Relaxed surfaces of CuCdVO4 (Cmcm)

Miller indices refer to the conventional cell with roughly a = 5.9 Å, b = 9.1 Å, c = 6.6 Å. A slab's termination, or an adsorbate's site, needn't be the most stable one. Unless it was free, the lattice is the bulk crystal's, which may come from another functional.

A (010) slab (4 Cd, 4 Cu, 16 O and 4 V atoms), relaxed in r2SCAN:
28
Lattice="5.9817 0 0 0 6.4917 0 0 0 23.4027" pbc="T T F"
Cu 0 1.623 7.317
O 0 3.453 7.261
O 0 6.285 7.261
V 0 4.869 8.165
O 1.454 4.869 9.225
O 4.527 4.869 9.225
O 1.451 1.623 9.552
O 4.53 1.623 9.552
Cd 2.991 3.274 9.613
Cd 2.991 6.463 9.613
V 0 1.623 10.527
Cu 0 4.869 10.973
O 0 0.211 11.497
O 0 3.035 11.497
O 2.991 3.457 11.905
O 2.991 6.281 11.905
Cu 2.991 1.623 12.43
V 2.991 4.869 12.875
Cd 0 0.029 13.79
Cd 0 3.217 13.79
O 1.539 4.869 13.851
O 4.442 4.869 13.851
O 1.537 1.623 14.178
O 4.445 1.623 14.178
V 2.991 1.623 15.238
O 2.991 0.207 16.142
O 2.991 3.039 16.142
Cu 2.991 4.869 16.085

A (010) slab with H2O added as an adsorbate (4 Cd, 4 Cu, 2 H, 17 O and 4 V atoms), relaxed in r2SCAN with the first 17 atoms held:
31
Lattice="5.9817 0 0 0 6.4917 0 0 0 23.4027" pbc="T T F"
O 0 3.453 6.011
O 0 6.285 6.011
Cu 0 1.623 6.067
V 0 4.869 6.915
O 1.454 4.869 7.975
O 4.527 4.869 7.975
O 1.451 1.623 8.302
O 4.53 1.623 8.302
Cd 2.991 3.274 8.363
Cd 2.991 6.463 8.363
V 0 1.623 9.277
Cu 0 4.869 9.723
O 0 0.211 10.247
O 0 3.035 10.247
O 2.991 3.457 10.655
O 2.991 6.281 10.655
Cu 2.991 1.623 11.18
V 2.989 4.87 11.618
Cd 5.979 0.001 12.523
Cd 5.977 3.219 12.619
O 1.555 4.872 12.606
O 4.421 4.873 12.611
O 1.55 1.579 12.939
O 4.429 1.58 12.94
V 2.989 1.569 13.983
Cu 2.993 4.824 14.769
O 2.992 0.161 14.894
O 2.985 2.984 14.945
O 0.007 3.582 14.972
H 0.804 3.218 15.387
H 5.211 3.207 15.41

A (010) slab with H2O added as an adsorbate (4 Cd, 4 Cu, 2 H, 17 O and 4 V atoms), relaxed in r2SCAN with the first 17 atoms held:
31
Lattice="5.9817 0 0 0 6.4917 0 0 0 23.4027" pbc="T T F"
O 0 3.453 6.011
O 0 6.285 6.011
Cu 0 1.623 6.067
V 0 4.869 6.915
O 1.454 4.869 7.975
O 4.527 4.869 7.975
O 1.451 1.623 8.302
O 4.53 1.623 8.302
Cd 2.991 3.274 8.363
Cd 2.991 6.463 8.363
V 0 1.623 9.277
Cu 0 4.869 9.723
O 0 0.211 10.247
O 0 3.035 10.247
O 2.991 3.457 10.655
O 2.991 6.281 10.655
Cu 2.991 1.623 11.18
V 2.994 4.868 11.619
Cd 0.005 3.233 12.515
Cd 0.006 0.03 12.63
O 1.56 4.863 12.619
O 4.433 4.865 12.606
O 1.566 1.658 12.908
O 4.418 1.67 12.902
V 2.993 1.656 13.966
Cu 2.988 4.884 14.734
O 3.038 0.225 14.902
O 2.99 3.059 14.888
O 5.901 0.096 14.993
H 5.013 6.475 15.368
H 0.581 6.238 15.598

A (010) slab with NH3 added as an adsorbate (4 Cd, 4 Cu, 3 H, 1 N, 16 O and 4 V atoms), relaxed in r2SCAN with the first 17 atoms held:
32
Lattice="5.9817 0 0 0 6.4917 0 0 0 23.4027" pbc="T T F"
O 0 3.453 6.011
O 0 6.285 6.011
Cu 0 1.623 6.067
V 0 4.869 6.915
O 1.454 4.869 7.975
O 4.527 4.869 7.975
O 1.451 1.623 8.302
O 4.53 1.623 8.302
Cd 2.991 3.274 8.363
Cd 2.991 6.463 8.363
V 0 1.623 9.277
Cu 0 4.869 9.723
O 0 0.211 10.247
O 0 3.035 10.247
O 2.991 3.457 10.655
O 2.991 6.281 10.655
Cu 2.991 1.623 11.18
V 2.989 4.868 11.617
Cd 5.98 6.49 12.474
O 1.561 4.875 12.616
O 4.416 4.876 12.62
Cd 5.979 3.22 12.738
O 1.553 1.55 12.941
O 4.424 1.551 12.938
V 2.989 1.528 13.979
Cu 3 4.783 14.731
O 2.99 0.121 14.904
O 2.991 2.945 14.929
N 0.003 3.497 15.088
H 0.001 4.468 15.38
H 0.843 3.074 15.474
H 5.154 3.068 15.486

A (010) slab with NH3 added as an adsorbate (4 Cd, 4 Cu, 3 H, 1 N, 16 O and 4 V atoms), relaxed in r2SCAN with the first 17 atoms held:
32
Lattice="5.9817 0 0 0 6.4917 0 0 0 23.4027" pbc="T T F"
O 0 3.453 6.011
O 0 6.285 6.011
Cu 0 1.623 6.067
V 0 4.869 6.915
O 1.454 4.869 7.975
O 4.527 4.869 7.975
O 1.451 1.623 8.302
O 4.53 1.623 8.302
Cd 2.991 3.274 8.363
Cd 2.991 6.463 8.363
V 0 1.623 9.277
Cu 0 4.869 9.723
O 0 0.211 10.247
O 0 3.035 10.247
O 2.991 3.457 10.655
O 2.991 6.281 10.655
Cu 2.991 1.623 11.18
V 2.998 4.869 11.628
Cd 5.942 0.039 12.528
Cd 5.942 3.206 12.528
O 1.552 4.869 12.613
O 4.459 4.869 12.602
O 1.486 1.623 12.848
O 4.405 1.623 13.032
V 2.876 1.623 14.005
Cu 2.195 4.869 14.767
O 2.759 0.214 14.91
O 2.759 3.032 14.909
H 5.265 4.868 15.033
N 0.155 4.87 15.565
H 0.106 4.057 16.171
H 0.104 5.683 16.169

A (010) slab (4 Cd, 4 Cu, 16 O and 4 V atoms), relaxed in HSE06+D4 with the first 17 atoms held:
28
Lattice="5.9817 0 0 0 6.4917 0 0 0 23.4027" pbc="T T F"
O 0 3.453 6.011
O 0 6.285 6.011
Cu 0 1.623 6.067
V 0 4.869 6.915
O 1.454 4.869 7.975
O 4.527 4.869 7.975
O 1.451 1.623 8.302
O 4.53 1.623 8.302
Cd 2.991 3.274 8.363
Cd 2.991 6.463 8.363
V 0 1.623 9.277
Cu 0 4.869 9.723
O 0 0.211 10.247
O 0 3.035 10.247
O 2.991 3.457 10.655
O 2.991 6.281 10.655
Cu 2.991 1.623 11.18
V 2.991 4.869 11.595
Cd 0 0.036 12.528
Cd 0 3.21 12.528
O 1.546 4.869 12.544
O 4.436 4.869 12.544
O 1.533 1.623 12.961
O 4.448 1.623 12.961
V 2.991 1.623 13.99
O 2.991 0.235 14.892
O 2.991 3.011 14.892
Cu 2.991 4.869 14.888

A (010) slab with H2O added as an adsorbate (4 Cd, 4 Cu, 2 H, 17 O and 4 V atoms), relaxed in HSE06+D4 with the first 17 atoms held:
31
Lattice="5.9817 0 0 0 6.4917 0 0 0 23.4027" pbc="T T F"
O 0 3.453 6.011
O 0 6.285 6.011
Cu 0 1.623 6.067
V 0 4.869 6.915
O 1.454 4.869 7.975
O 4.527 4.869 7.975
O 1.451 1.623 8.302
O 4.53 1.623 8.302
Cd 2.991 3.274 8.363
Cd 2.991 6.463 8.363
V 0 1.623 9.277
Cu 0 4.869 9.723
O 0 0.211 10.247
O 0 3.035 10.247
O 2.991 3.457 10.655
O 2.991 6.281 10.655
Cu 2.991 1.623 11.18
V 2.993 4.87 11.591
Cd 0.003 0.007 12.518
Cd 0.003 3.216 12.612
O 1.567 4.872 12.556
O 4.422 4.873 12.553
O 1.556 1.574 12.981
O 4.435 1.577 12.986
V 2.994 1.567 13.996
Cu 2.996 4.823 14.825
O 2.995 0.187 14.905
O 2.988 2.956 14.953
O 0.014 3.58 14.965
H 0.807 3.204 15.367
H 5.22 3.193 15.388

A (010) slab with NH3 added as an adsorbate (4 Cd, 4 Cu, 3 H, 1 N, 16 O and 4 V atoms), relaxed in HSE06+D4 with the first 17 atoms held:
32
Lattice="5.9817 0 0 0 6.4917 0 0 0 23.4027" pbc="T T F"
O 0 3.453 6.011
O 0 6.285 6.011
Cu 0 1.623 6.067
V 0 4.869 6.915
O 1.454 4.869 7.975
O 4.527 4.869 7.975
O 1.451 1.623 8.302
O 4.53 1.623 8.302
Cd 2.991 3.274 8.363
Cd 2.991 6.463 8.363
V 0 1.623 9.277
Cu 0 4.869 9.723
O 0 0.211 10.247
O 0 3.035 10.247
O 2.991 3.457 10.655
O 2.991 6.281 10.655
Cu 2.991 1.623 11.18
V 2.989 4.869 11.589
Cd 5.978 3.246 12.467
O 1.566 4.864 12.56
O 4.409 4.864 12.564
Cd 5.978 0.03 12.714
O 1.551 1.707 12.979
O 4.422 1.708 12.98
V 2.986 1.727 13.988
Cu 2.988 4.961 14.777
O 2.989 0.335 14.935
O 2.983 3.107 14.91
N 5.978 6.248 15.045
H 0.834 0.19 15.42
H 5.147 0.205 15.415
H 5.967 5.29 15.37
